Relaxed crystal structures

Cr2B (Fddd), relaxed in PBE:
{"group": "Fddd", "origin": 2, "cell": {"a": 4.212, "b": 7.341, "c": 14.583}, "sites": [["Cr", "16g", 0.125, 0.125, 0.0419], ["Cr", "16f", 0.125, 0.4599, 0.125], ["B", "16g", 0.125, 0.125, 0.4994]]}

Cr5B3 (I4/mcm), relaxed in PBE:
{"group": "I4/mcm", "cell": {"a": 5.434, "c": 9.947}, "sites": [["Cr", "4c", 0, 0, 0], ["Cr", "16l", 0.1713, 0.6713, 0.146], ["B", "4a", 0, 0, 0.25], ["B", "8h", 0.6179, 0.1179, 0]]}

CrCoB (Fmmm), relaxed in PBE:
{"group": "Fmmm", "cell": {"a": 7.023, "b": 7.395, "c": 4.164}, "sites": [["Cr", "8g", 0.1629, 0, 0], ["Co", "8h", 0, 0.333, 0], ["B", "8f", 0.25, 0.25, 0.25]]}

Cr3MnB4 (Pmm2), relaxed in PBE:
{"group": "Pmm2", "cell": {"a": 2.909, "b": 2.945, "c": 7.791}, "sites": [["Mn", "1a", 0, 0, 0.145], ["Cr", "1c", 0.5, 0, 0.8584], ["Cr", "1b", 0, 0.5, 0.6491], ["Cr", "1d", 0.5, 0.5, 0.3596], ["B", "1a", 0, 0, 0.4361], ["B", "1c", 0.5, 0, 0.5669], ["B", "1b", 0, 0.5, 0.9401], ["B", "1d", 0.5, 0.5, 0.0711]]}

CrMnB (Fddd), relaxed in PBE:
{"group": "Fddd", "origin": 2, "cell": {"a": 4.14, "b": 7.237, "c": 14.515}, "sites": [["Mn", "16g", 0.125, 0.125, 0.0429], ["Cr", "16f", 0.125, 0.4571, 0.125], ["B", "16g", 0.125, 0.125, 0.4998]]}

Cr2B (P6222), relaxed in PBE:
{"group": "P6_222", "cell": {"a": 4.226, "c": 10.933}, "sites": [["Cr", "6f", 0.5, 0, 0.1108], ["Cr", "6i", 0.1655, 0.331, 0], ["B", "3b", 0, 0, 0.5], ["B", "3d", 0.5, 0, 0.5]]}

Cr3B (I-4), relaxed in PBE:
{"group": "I-4", "cell": {"a": 8.63, "c": 4.313}, "sites": [["Cr", "8g", 0.0824, 0.0973, 0.2506], ["Cr", "8g", 0.3575, 0.0115, 0.9886], ["Cr", "8g", 0.1907, 0.2148, 0.7431], ["B", "8g", 0.2915, 0.0259, 0.4852]]}

CrFeB (Ima2), relaxed in PBE:
{"group": "Ima2", "cell": {"a": 4.146, "b": 5.083, "c": 5.071}, "sites": [["Cr", "4b", 0.25, 0.6568, 0.164], ["Fe", "4b", 0.25, 0.3403, 0.8397], ["B", "4a", 0, 0, 0.0076]]}

CrCoB (Ima2), relaxed in PBE:
{"group": "Ima2", "cell": {"a": 4.094, "b": 5.117, "c": 5.122}, "sites": [["Cr", "4b", 0.25, 0.6559, 0.164], ["Co", "4b", 0.25, 0.3479, 0.8335], ["B", "4a", 0, 0, 0.0028]]}

CrMnB (Ima2), relaxed in PBE:
{"group": "Ima2", "cell": {"a": 4.196, "b": 5.089, "c": 5.092}, "sites": [["Cr", "4b", 0.25, 0.6613, 0.165], ["Mn", "4b", 0.25, 0.3336, 0.8364], ["B", "4a", 0, 0, 0.0043]]}
